Relaxed surfaces of ScCaNbTaN3O3 (R3)

Miller indices refer to the conventional cell with roughly a = 5.4 Å, c = 14.2 Å. A slab's termination, or an adsorbate's site, needn't be the most stable one. Unless it was free, the lattice is the bulk crystal's, which may come from another functional.

A (01-12) slab (3 Ca, 9 N, 3 Nb, 9 O, 3 Sc and 3 Ta atoms), relaxed in r2SCAN with the first 10 atoms held:
30
Lattice="5.4533 0 0 0 5.659 0 0 0 25.2909" pbc="T T F"
N 3.396 2.795 11.434
O 5.006 5.508 11.45
Ca 2.727 0.137 11.528
Sc 0 3.393 11.814
N 1.044 1.818 12.893
O 1.505 4.488 12.972
Nb 2.727 2.816 13.322
Ta 0 0.276 13.516
O 4.396 4.058 13.615
N 3.74 1.173 13.857
O 2.254 2.396 7.609
N 0.694 5.363 7.556
Ca 0.062 2.95 7.682
Sc 2.565 0.421 8.005
N 3.728 4.482 8.932
O 4.288 1.52 9.003
Nb 5.427 5.54 9.266
Ta 2.679 2.97 9.513
O 1.694 0.973 9.749
N 0.981 3.761 9.942
N 0.751 0.14 15.393
O 2.231 2.935 15.442
Ca 5.383 3.127 15.442
Sc 2.872 0.663 15.839
N 3.91 4.739 16.853
O 4.228 1.828 17.012
Nb 0.198 0.157 17.194
Ta 2.653 3.291 17.25
O 1.675 1.469 17.574
N 1.152 4.286 17.856

A (0001) slab (6 Ca, 18 N, 6 Nb, 18 O, 6 Sc and 6 Ta atoms), relaxed in r2SCAN with the first 28 atoms held:
60
Lattice="5.4533 0 0 0 9.4454 0 0 0 29.1269" pbc="T T F"
O 1.669 0.448 12.212
O 4.231 1.222 12.212
O 2.28 3.054 12.212
O 4.396 5.17 12.212
O 1.505 5.944 12.212
O 5.006 7.776 12.212
Ca 0 3.148 12.495
Ca 2.727 7.871 12.495
Ta 2.727 1.574 13.717
Ta 0 6.297 13.717
N 1.014 1.79 14.652
N 3.77 2.95 14.652
N 0.67 4.705 14.652
N 3.74 6.513 14.652
N 1.044 7.673 14.652
N 3.396 9.428 14.652
Sc 0 0 15.36
Sc 2.727 4.723 15.36
Nb 0 3.148 15.72
Nb 2.727 7.871 15.72
O 5.006 1.479 16.915
O 1.669 3.596 16.915
O 4.231 4.37 16.915
O 2.28 6.202 16.915
O 4.396 8.319 16.915
O 1.505 9.093 16.915
Ca 2.727 1.574 17.198
Ca 0 6.297 17.198
O 0.955 3.532 7.422
O 3.106 8.149 7.401
Ca 4.86 0.101 7.823
O 4.146 2.168 7.796
Ca 2.893 4.162 7.906
Ta 0.055 2.955 8.964
Ta 2.687 7.825 9.166
N 0.787 1.368 9.774
N 3.439 6.177 9.775
N 0.837 7.984 9.806
N 1.031 4.466 9.991
N 3.716 9.216 10.011
N 3.825 3.391 10.067
Sc 2.788 1.593 10.663
Sc 5.417 6.163 10.673
Nb 2.674 4.655 11.038
Nb 0.041 9.362 11.055
Ta 5.436 0.089 18.537
Ta 2.708 4.508 18.475
N 3.569 0.243 18.999
N 0.885 4.872 19.186
N 3.309 2.976 19.34
N 0.527 7.823 19.337
Sc 2.649 7.833 19.327
N 3.684 6.014 19.354
N 0.807 1.381 19.753
Nb 5.375 6.028 20.253
Nb 2.669 1.068 20.525
Sc 4.99 3.034 20.606
O 2.518 8.738 21.1
O 5.18 4.798 21.636
O 3.78 1.932 21.734

A (01-15) slab (10 Ca, 30 N, 10 Nb, 30 O, 10 Sc and 10 Ta atoms), relaxed in r2SCAN with the first 36 atoms held:
100
Lattice="9.5656 0 0 -3.1089 10.4541 0 0 0 27.1304" pbc="T T F"
N 8.323 1.418 11.427
N 6.769 6.645 11.427
Nb 0.112 2.878 11.648
Nb -1.443 8.105 11.648
O 1.356 4.523 12.046
O -0.199 9.75 12.046
O 1.543 1.562 12.443
N 5.961 3.919 12.354
O -0.012 6.789 12.443
N 4.406 9.146 12.354
Sc 6.91 2.055 12.953
Sc 5.355 7.282 12.953
Ta 3.511 1.044 13.157
Ta 1.957 6.271 13.157
N 5.4 0.517 13.254
N 3.846 5.744 13.254
O -0.802 3.072 13.529
O -2.356 8.299 13.529
Ca 0.32 0.095 13.723
Ca -1.235 5.322 13.723
N 3.66 2.876 13.849
N 2.106 8.103 13.849
Nb 5.014 4.336 14.07
Nb 3.46 9.563 14.07
O 7.812 0.754 14.469
O 6.258 5.981 14.469
N 2.852 0.15 14.776
N 1.298 5.377 14.776
O 6.445 3.02 14.865
O 4.891 8.247 14.865
Sc 2.246 3.513 15.375
Sc 0.692 8.74 15.375
Ta 8.413 2.502 15.579
Ta 6.859 7.729 15.579
N 0.737 1.975 15.677
N -0.818 7.202 15.677
O -1.172 8.279 7.245
O 0.234 2.968 7.289
N 6.07 1.232 7.716
O 4.312 6.366 7.749
N 3.566 2.955 8.082
Sc 3.457 9.755 8.159
Sc 4.987 4.566 8.252
N 2.127 8.138 8.273
Ta 1.656 3.345 8.364
Ta 0.194 8.63 8.403
Ca 7.869 2.843 8.51
Ca 6.707 7.492 8.526
O 6.875 5.141 8.654
Nb 4.726 1.578 8.947
N 1.616 5.24 8.878
O 5.181 9.194 8.932
N 3.401 0.002 8.951
Nb 2.945 6.565 9.091
O 5.819 3.107 9.705
N -0.463 7.669 9.936
N 1.148 2.464 9.972
O 3.194 10.381 10.047
O 4.498 5.378 10.071
Sc 2.093 0.599 10.558
Sc 0.378 5.816 10.592
Ta 6.589 4.822 10.735
N -1.081 4.27 10.814
Ta 5.075 10.051 10.782
N -2.564 9.553 10.907
O 2.303 6.895 10.989
O 3.862 1.588 11.105
Ca 1.858 9.153 11.345
Ca 3.475 3.802 11.393
O 4.106 4.528 15.843
Ca 5.038 1.708 15.964
Ca 3.492 6.675 15.968
O 2.541 9.924 15.953
N -1.053 4.315 16.305
N -2.536 9.512 16.349
Nb 1.892 0.69 16.605
Nb 0.288 5.771 16.635
O 3.08 2.231 16.901
O 1.531 7.487 16.979
N 7.849 1.463 17.173
N 6.437 6.746 17.236
O 1.835 4.601 17.349
O 0.305 9.71 17.396
N 4.016 8.366 17.769
Ta 2.325 9.335 17.77
N 5.576 3.131 17.885
Sc 7.162 4.807 17.948
Sc 5.771 10.109 17.884
O 0.922 0.807 18.294
Ta 3.657 3.968 18.282
O -0.646 5.961 18.332
Ca -1.176 8.183 18.324
Nb 6.738 1.973 18.686
Nb 5.242 7.243 18.677
Ca 0.662 3.074 18.912
N 5.863 0.218 19.004
N 4.663 5.515 19.08
O 6.414 8.661 19.334
O 7.906 3.347 19.371
N 2.788 3.247 19.634

A (10-11) slab (3 Ca, 9 N, 3 Nb, 9 O, 3 Sc and 3 Ta atoms), relaxed in r2SCAN with the first 10 atoms held:
30
Lattice="5.4533 0 0 -2.7266 4.9588 0 0 0 28.1215" pbc="T T F"
O 1.669 0.745 11.988
Nb 2.727 4.713 12.792
N 1.044 3.763 13.319
Ca 2.727 1.655 13.816
O -0.447 1.417 13.996
N -1.713 4.131 14.419
Ta 0 3.313 14.921
O 1.505 1.998 15.733
Sc 0 0.412 15.892
N 0.67 4.705 16.133
O 1.039 3.827 7.33
Nb -0.124 3.322 8.59
N 3.824 2.054 8.804
Ca 2.405 4.91 9.087
O -0.755 4.896 9.474
N 1.058 2.762 9.963
Ta 2.773 1.804 10.411
O 4.176 0.42 11.146
Sc -0.033 3.883 11.549
N 3.388 3.172 11.651
O -1.041 2.255 16.46
Nb 2.69 1.304 17.292
N 1.021 0.326 17.752
O 2.279 2.939 18.342
Ca -0.041 3.319 18.352
N 3.531 0.621 19.015
Ta -0.016 0.248 19.428
N 0.524 1.833 20.222
Sc 2.532 2.105 20.198
O 3.287 3.865 20.635

A (10-14) slab (8 Ca, 24 N, 8 Nb, 24 O, 8 Sc and 8 Ta atoms), relaxed in r2SCAN with the first 32 atoms held:
80
Lattice="7.8589 0 0 0 10.9066 0 0 0 26.3231" pbc="T T F"
Sc 6.518 2.727 11.37
Sc 6.518 8.18 11.37
Ta 4.274 0 11.745
Ta 4.274 5.453 11.745
Ca 2.281 2.727 11.782
Ca 2.281 8.18 11.782
N 6.108 4.784 11.948
N 6.108 10.237 11.948
Nb 0.136 0 12.024
Nb 0.136 5.453 12.024
O 2.188 0.447 12.065
O 2.188 5.9 12.065
N 7.515 1.683 12.998
N 7.515 7.136 12.998
O 3.656 3.949 13.162
O 3.656 9.402 13.162
O 4.276 1.058 13.625
O 4.276 6.511 13.625
N 0.585 4.44 13.692
N 0.585 9.893 13.692
Sc 2.443 0 14.196
Sc 2.443 5.453 14.196
Ca 6.065 0 14.608
Ta 0.199 2.727 14.571
Ca 6.065 5.453 14.608
Ta 0.199 8.18 14.571
N 2.033 2.057 14.774
Nb 3.92 2.727 14.849
N 2.033 7.51 14.774
Nb 3.92 8.18 14.849
O 5.972 3.173 14.891
O 5.972 8.627 14.891
O 4.119 9.468 7.627
O 4.574 1.262 7.999
O 4.381 6.46 8.042
N 0.88 4.617 8.135
N 0.874 10.16 8.143
Sc 2.867 10.902 8.432
Sc 2.608 5.63 8.713
Ca 6.284 10.894 8.769
Ta 0.541 3.059 9.024
Nb 4.174 8.172 8.958
O 6.414 8.519 9.041
Ta 0.553 8.591 9.018
N 2.29 2.106 9.108
O 6.343 3.177 9.114
Ca 6.196 5.544 9.1
N 2.262 7.619 9.122
Nb 4.181 2.605 9.297
N 3.795 4.48 10.049
N 3.751 9.929 10.167
O 7.622 1.187 10.338
O 7.736 6.62 10.386
O 0.545 3.769 10.808
N 4.71 7.145 10.846
O 0.533 9.243 10.816
N 4.62 1.811 10.954
N 3.565 9.997 15.74
N 3.51 4.433 15.751
O 7.453 1.113 15.936
O 7.409 6.68 15.885
O 0.246 3.679 16.428
O 0.196 9.228 16.412
N 4.336 1.807 16.634
N 4.23 7.363 16.654
Sc 6.313 2.918 17.1
Sc 6.197 8.308 17.052
Ta 3.961 0.075 17.292
Ta 3.909 5.322 17.401
Ca 1.918 8.199 17.42
N 5.87 4.925 17.522
Nb 7.653 0.217 17.629
Ca 1.935 2.71 17.627
Nb 7.72 5.821 17.587
O 1.856 5.951 17.599
N 5.776 10.317 17.769
O 2.104 0.07 17.987
N 7.544 1.786 18.481
N 7.409 7.35 18.469
O 3.383 4.065 18.621

A (02-21) slab (10 Ca, 30 N, 10 Nb, 30 O, 10 Sc and 10 Ta atoms), relaxed in r2SCAN with the first 36 atoms held:
100
Lattice="9.9176 0 0 2.9985 10.4863 0 0 0 26.7116" pbc="T T F"
N 8.165 2.283 11.535
N 9.664 7.526 11.535
Ta 6.773 0.899 11.593
Ta 8.272 6.142 11.593
O 6.376 5.12 11.693
O 7.875 10.363 11.693
O 10.663 3.088 12.215
Ca 1.655 5.199 12.168
O 12.162 8.331 12.215
Ca 3.154 10.442 12.168
O 5.458 2.375 12.456
O 6.957 7.618 12.456
N 2.632 0.998 12.72
Nb 4.713 4.324 12.7
N 4.131 6.241 12.72
Nb 6.212 9.567 12.7
N 7.223 0.074 13.317
N 8.722 5.317 13.317
Sc 8.831 3.147 13.417
Sc 10.33 8.39 13.417
Ta 1.814 2.317 13.922
N 3.206 3.701 13.864
Ta 3.313 7.56 13.922
N 4.705 8.944 13.864
O 9.835 1.295 14.022
O 11.335 6.538 14.022
Ca 5.115 1.373 14.497
O 5.704 4.506 14.544
Ca 6.614 6.616 14.497
O 7.203 9.749 14.544
O 10.417 3.793 14.785
O 11.916 9.036 14.785
Nb 8.173 0.499 15.029
N 7.591 2.416 15.049
Nb 9.672 5.742 15.029
N 9.09 7.659 15.049
O 7.073 5.564 7.462
O 6.246 0.324 7.728
O 2.277 5.476 7.695
Ca 3.071 7.532 7.745
N 5.347 8.601 7.929
N 4.405 3.331 8.029
Nb 4.855 1.507 8.294
Nb 6.169 6.844 8.335
Sc 8.159 0.381 8.566
N 10.265 7.712 8.702
O 2.851 9.53 8.696
N 8.6 2.357 8.752
Sc 10.462 5.63 8.834
N 3.429 0.608 9.127
Ta 3.293 4.503 9.073
N 4.692 6.025 9.2
Ta 4.771 9.944 9.287
O 1.438 3.745 9.42
Ca 6.82 3.927 9.498
Ca 8.292 9.147 9.645
O 7.189 7.133 9.934
O 5.724 1.838 9.959
O 0.791 1.022 10.177
Nb 9.687 2.771 10.184
O 2.054 6.299 10.183
N 9.032 4.884 10.334
Nb 11.063 8.088 10.342
N 10.516 10.09 10.375
N 3.75 3.906 11.004
N 5.123 9.111 10.981
Sc 3.842 1.784 11.146
Sc 5.319 6.939 11.174
N 2.213 1.353 15.711
Sc 3.933 4.599 15.689
N 3.859 6.798 15.691
Sc 5.501 9.587 15.709
N 8.243 5.093 16.307
O 4.855 2.663 16.404
Ta 6.77 3.644 16.414
O 6.518 7.959 16.382
Ta 8.423 8.922 16.388
N 9.947 10.277 16.403
O 10.996 6.041 16.647
O 9.405 0.882 16.915
Ca 9.77 3.151 16.902
Ca 11.728 8.156 16.851
O 5.453 5.113 17.099
O 7.182 10.474 17.124
Nb 3.17 1.847 17.243
N 2.456 3.716 17.424
Nb 4.745 6.88 17.621
N 4.298 8.971 17.611
N 7.467 2.806 17.938
N 8.783 8.111 18.045
Sc 7.602 0.836 18.1
Ta 1.724 5.286 18.211
Sc 8.172 6.189 18.197
Ta 0.621 0.105 18.275
N 3.116 6.557 18.588
N 2.21 1.04 18.784
O 9.884 5.094 18.916
O 6.269 6.951 18.86
Ca 6.598 9.183 18.858
O 11.981 10.417 19.322

A (11-26) slab (12 Ca, 36 N, 12 Nb, 36 O, 12 Sc and 12 Ta atoms), relaxed in r2SCAN with the first 42 atoms held:
120
Lattice="9.4454 0 0 -3.1485 14.4014 0 0 0 25.7036" pbc="T T F"
Ca 3.148 4.393 11.071
Ca 6.297 11.594 11.071
N 6.314 1.427 11.361
N 0.017 8.628 11.361
Sc 1.574 0.458 11.46
Sc 4.723 7.658 11.46
N -0.216 1.688 11.586
N 3.347 1.71 11.605
N 2.933 8.888 11.586
N 6.495 8.911 11.605
Nb 7.871 0.222 11.733
Nb 1.574 7.423 11.733
O 0.353 5.718 11.839
O 3.501 12.918 11.839
O 5.849 5.842 11.947
O -0.448 13.043 11.947
Ta 0 3.596 11.996
Ta 3.148 10.796 11.996
O 3.243 6.305 12.346
O 6.392 13.505 12.346
Ca 7.871 6.458 12.852
Ca 1.574 13.659 12.852
N 1.592 3.492 13.142
N 4.74 10.693 13.142
Sc 6.297 2.523 13.241
Sc 0 9.723 13.241
N 4.507 3.753 13.366
N 8.07 3.775 13.386
N -1.79 10.953 13.366
N 1.773 10.976 13.386
Nb 3.148 2.287 13.513
Nb 6.297 9.488 13.513
O 1.927 0.582 13.62
O 5.075 7.783 13.62
O 7.424 0.706 13.727
O 1.127 7.907 13.727
Ta 4.723 5.661 13.777
Ta -1.574 12.861 13.777
O 4.818 1.169 14.126
O -1.479 8.37 14.126
Ca 0 1.323 14.632
Ca 3.148 8.523 14.632
Ca 6.97 7.321 7.533
O 2.83 8.105 7.546
O 6.031 9.381 7.535
N 3.246 11.469 7.745
N 6.213 12.22 7.74
N 2.911 4.689 7.84
N 0.017 4.39 7.92
Sc -1.576 10.734 7.861
O 0.386 1.471 8.04
Sc 4.738 3.535 8.045
N 6.229 4.997 8.009
N 0.129 11.788 8.099
Nb 4.891 10.843 8.158
Nb 1.453 3.353 8.284
O -0.783 8.897 8.268
Ca 1.578 9.813 8.449
O 5.834 1.855 8.47
Ta 3.067 6.569 8.518
Ta -3.048 14.004 8.566
O 3.268 2.192 8.861
Ca 7.859 2.43 9.133
Sc 3.101 12.72 9.51
Sc -0.091 5.53 9.631
N 4.653 6.708 9.604
N -1.63 13.677 9.717
Nb 6.218 5.352 9.829
N 7.658 6.861 9.76
Nb 0.055 12.506 9.778
N 1.409 13.938 9.795
N 4.896 14.046 9.752
N 1.713 6.717 9.879
O -1.545 10.74 9.896
Ta 4.694 1.436 10.046
O 5.049 3.746 10.1
O 4.442 10.98 10.093
O 1.174 3.741 10.185
Ta -1.461 8.721 10.232
O 1.742 11.339 10.443
O 7.97 4.246 10.534
Sc 1.432 5.484 14.072
Sc 4.629 12.7 14.099
N 6.252 5.609 14.951
N -0.345 5.93 15.012
N -0.06 12.787 15.01
N 3.208 5.873 15.095
N 2.834 13.046 15.071
N 6.407 13.265 15.087
Nb 1.509 11.611 15.303
Nb 7.874 4.501 15.362
O 6.68 2.51 15.542
O 0.326 9.821 15.463
O 3.04 2.729 15.635
O 6.048 10.127 15.697
Ta 6.114 0.611 15.785
O 0.21 3.311 15.841
Ta -0.164 7.808 15.828
O 3.165 10.418 15.98
Ta 1.686 2.876 16.837
N 1.502 7.381 16.822
Ca -1.37 10.524 16.827
N 4.363 7.934 16.917
Ta 4.659 9.828 16.92
Sc -0.002 13.731 16.942
Ca 5.152 3.505 16.961
Nb 3.073 6.337 16.974
Sc 6.273 6.576 16.955
N -1.562 8.015 17.019
Nb 6.393 13.804 16.968
N 4.533 14.31 16.967
N 4.8 0.592 17.098
N 1.3 0.909 17.071
O 7.276 4.703 17.149
O 1.09 12.038 17.262
O -1.808 12.572 17.722
O 2.277 4.366 17.776
O 4.742 5.514 17.779
Ca 3.133 12.675 17.944
O 4.644 11.013 18.338
